Relaxed surfaces of CeV4O12 (I41/acd)

Miller indices refer to the conventional cell with roughly a = 8.5 Å, c = 28.8 Å. A slab's termination, or an adsorbate's site, needn't be the most stable one. Unless it was free, the lattice is the bulk crystal's, which may come from another functional.

A (101) slab (8 Ce, 96 O and 32 V atoms), relaxed in r2SCAN with the first 82 atoms held:
136
Lattice="8.5283 0 0 -4.2642 15.0068 0 0 0 34.0493" pbc="T T F"
V 7.629 0.536 12.191
O 0.072 9.229 12.232
O 0 6.443 12.424
V -0.921 7.951 12.489
O -2.132 12.754 12.628
O 1.621 4.21 12.845
O 3.76 11.712 12.852
O 0.504 0.872 13.021
O 2.643 8.373 13.027
O 2.132 14.836 13.245
V 5.185 4.633 13.383
O 4.264 6.14 13.448
O 4.192 3.354 13.641
V -3.364 12.048 13.682
O 3.76 0.581 14
Ce 2.132 2.237 13.958
O -1.621 8.087 13.994
V 3.343 7.439 14.215
O 1.51 10.701 14.168
O -2.754 10.66 14.306
V 0.9 14.854 14.514
O 6.396 4.645 14.672
O 0.072 3.001 14.833
O -3.73 13.189 14.98
O 0.534 13.189 14.98
O 4.336 8.371 15.128
O 2.132 6.727 15.289
V 0.9 11.524 15.447
O 1.51 0.712 15.655
V -0.921 3.932 15.746
O 5.774 0.671 15.793
O 2.643 3.285 15.967
Ce -2.132 9.135 16.003
O -0.504 10.79 15.96
O -0.072 8.018 16.32
V -3.364 14.331 16.279
O 0 5.232 16.513
V 0.921 6.739 16.578
O 2.132 11.543 16.716
O 6.907 2.999 16.934
O 4.768 10.5 16.94
O 5.885 7.162 17.116
O 3.76 14.667 17.109
O -2.132 13.624 17.333
V 3.343 3.421 17.471
O 4.264 4.928 17.537
O 4.336 2.142 17.729
V 3.364 10.836 17.77
Ce 6.396 1.025 18.047
O 1.621 6.875 18.083
O 0.504 14.377 18.089
V 5.185 6.228 18.303
O -1.51 9.489 18.256
O 2.754 9.449 18.394
V -0.9 13.643 18.602
O 2.132 3.433 18.76
O -0.072 1.789 18.922
O -0.534 11.978 19.069
O 3.73 11.978 19.069
O 4.192 7.16 19.216
O 6.396 5.515 19.377
V -0.9 10.313 19.536
O 2.754 14.507 19.743
V 0.921 2.721 19.834
O -1.51 14.466 19.881
O 0.504 9.579 20.049
O 5.885 2.073 20.055
Ce 2.132 7.923 20.091
O 0.072 6.806 20.409
V 3.364 13.119 20.367
O 0 4.02 20.601
V -0.921 5.527 20.666
O -2.132 10.331 20.805
O 1.621 1.787 21.022
O 3.76 9.288 21.028
O 2.643 5.95 21.204
O -3.76 13.455 21.198
O 2.132 12.413 21.422
V 5.185 2.209 21.56
O 4.264 3.717 21.625
O 4.192 0.931 21.817
V 5.164 9.624 21.859
O 2.61 5.628 7.925
O 3.541 13.346 8.386
O -2.685 9.543 9.114
O 2.208 1.492 9.228
O 4.272 7.321 9.249
O 4.715 4.579 9.259
V 3.44 5.769 9.255
O 4.868 1.83 9.924
V 3.811 12.951 9.883
O -3.004 12.389 10.031
Ce 6.254 3.353 10.074
V 5.099 8.608 10.141
V 3.26 1.158 10.369
O 2.573 11.858 10.387
O -0.103 4.292 10.65
O -0.921 14.357 10.602
O 2.297 5.709 10.66
O -0.382 11.692 10.833
O 3.85 9.5 10.938
O 3.695 14.448 10.889
V -1.555 12.78 10.95
O -2.223 7.942 11.301
O 7.056 1.988 11.611
V 0.945 5.137 11.632
O 2.73 1.884 11.801
O 5.863 4.548 11.853
Ce 2.162 10.359 11.928
Ce -2.162 14.808 22.121
O 6.93 5.612 22.196
O 1.534 8.276 22.249
V 3.319 5.023 22.417
O 5.737 8.172 22.438
O 6.488 2.218 22.748
O 0.414 0.66 23.111
V 1.555 12.387 23.099
O 4.833 10.719 23.161
O 0.382 13.475 23.216
O 1.967 4.451 23.39
O 4.367 5.868 23.399
O 0.921 10.81 23.447
V 1.004 9.002 23.68
O -2.573 13.309 23.663
V 7.694 1.552 23.908
Ce 6.538 6.807 23.975
O 3.004 12.778 24.019
O -0.604 8.33 24.125
V 4.718 12.216 24.167
O -0.008 2.839 24.8
V 0.825 4.392 24.794
O -0.451 5.581 24.79
O 2.056 8.668 24.821
O 6.949 0.617 24.935
O 4.988 11.821 25.664
O 1.654 4.532 26.125

A (001) slab (4 Ce, 48 O and 16 V atoms), relaxed in r2SCAN:
68
Lattice="8.5283 0 0 0 8.5283 0 0 0 29.9682" pbc="T T F"
O 1.222 0.079 8.676
O 6.7 1.146 8.721
O 1.828 3.119 8.721
O 7.306 4.185 8.676
Ce 0 2.132 8.968
O 3.707 4.857 9.64
O 4.821 7.935 9.64
O 4.264 2.132 9.729
V 5.44 0.835 9.912
V 3.089 3.429 9.912
O 0 6.396 10.06
V 7.592 4.881 10.154
V 0.936 7.911 10.154
O 0.04 0.638 10.781
O 8.488 3.627 10.781
O 6.178 4.961 11.183
O 2.351 7.832 11.183
O 6.114 0.926 11.534
O 2.414 3.338 11.534
O 4.264 6.396 12.681
V 5.463 5.127 12.81
V 3.066 7.665 12.81
V 7.247 0.926 12.928
O 0 2.132 12.936
V 1.281 3.339 12.928
O 0.677 4.848 13.31
O 7.851 7.944 13.31
O 3.697 0.563 13.392
O 4.832 3.701 13.392
O 6.564 5.674 13.881
O 1.964 7.119 13.881
O 6.304 1.416 14.175
O 2.224 2.848 14.175
Ce 0 6.396 14.919
Ce 4.264 2.132 15.049
O 7.813 4.356 15.794
O 0.716 8.436 15.794
O 4.987 0.168 16.087
O 3.542 4.096 16.087
O 1.569 5.829 16.576
O 6.96 6.964 16.576
O 2.716 1.455 16.658
O 5.812 2.809 16.658
V 1.207 0.851 17.04
O 0 2.132 17.032
V 7.322 3.413 17.04
V 2.995 5.198 17.158
V 5.533 7.595 17.158
O 4.264 6.396 17.288
O 7.322 4.546 18.434
O 1.206 8.246 18.434
O 2.829 4.483 18.786
O 5.7 8.31 18.786
O 7.034 2.092 19.188
O 1.494 2.172 19.188
V 5.779 1.196 19.814
V 2.749 3.068 19.814
O 4.264 2.132 19.908
V 7.231 5.221 20.056
V 1.297 7.572 20.056
O 0 6.396 20.24
O 5.803 5.839 20.328
O 2.725 6.953 20.328
Ce 0 2.132 21
O 0.986 0.304 21.247
O 7.542 3.961 21.247
O 6.475 0.91 21.292
O 2.053 3.354 21.292
